Relaxed crystal structures

YGe2 (I41/amd), relaxed in r2SCAN:
{"group": "I4_1/amd", "origin": 1, "cell": {"a": 3.972, "c": 16.462}, "sites": [["Y", "4a", 0, 0, 0], ["Ge", "8e", 0, 0, 0.4216]]}

CaGe2 (I41/amd), relaxed in r2SCAN:
{"group": "I4_1/amd", "origin": 1, "cell": {"a": 4.145, "c": 15.981}, "sites": [["Ca", "4a", 0, 0, 0], ["Ge", "8e", 0, 0, 0.4202]]}

YAg2Ge2 (I4/mmm), relaxed in r2SCAN:
{"group": "I4/mmm", "cell": {"a": 4.191, "c": 11.169}, "sites": [["Y", "2a", 0, 0, 0], ["Ag", "4d", 0, 0.5, 0.25], ["Ge", "4e", 0, 0, 0.3927]]}

YPdAgGe2 (I-4m2), relaxed in r2SCAN:
{"group": "I-4m2", "cell": {"a": 4.186, "c": 10.721}, "sites": [["Y", "2a", 0, 0, 0], ["Pd", "2c", 0, 0.5, 0.25], ["Ag", "2d", 0, 0.5, 0.75], ["Ge", "4e", 0, 0, 0.3879]]}

LiYAuGe2 (I-4m2), relaxed in r2SCAN:
{"group": "I-4m2", "cell": {"a": 4.102, "c": 10.986}, "sites": [["Y", "2a", 0, 0, 0], ["Au", "2c", 0, 0.5, 0.25], ["Li", "2d", 0, 0.5, 0.75], ["Ge", "4e", 0, 0, 0.3905]]}

YMgPdGe2 (I-4m2), relaxed in r2SCAN:
{"group": "I-4m2", "cell": {"a": 4.09, "c": 11.257}, "sites": [["Y", "2a", 0, 0, 0], ["Pd", "2c", 0, 0.5, 0.25], ["Mg", "2d", 0, 0.5, 0.75], ["Ge", "4e", 0, 0, 0.3927]]}

YPdCdGe2 (I-4m2), relaxed in r2SCAN:
{"group": "I-4m2", "cell": {"a": 4.158, "c": 11.237}, "sites": [["Y", "2a", 0, 0, 0], ["Pd", "2c", 0, 0.5, 0.25], ["Cd", "2d", 0, 0.5, 0.75], ["Ge", "4e", 0, 0, 0.3931]]}

YPdAuGe2 (I-4m2), relaxed in r2SCAN:
{"group": "I-4m2", "cell": {"a": 4.266, "c": 10.383}, "sites": [["Y", "2a", 0, 0, 0], ["Pd", "2c", 0, 0.5, 0.25], ["Au", "2d", 0, 0.5, 0.75], ["Ge", "4e", 0, 0, 0.3843]]}
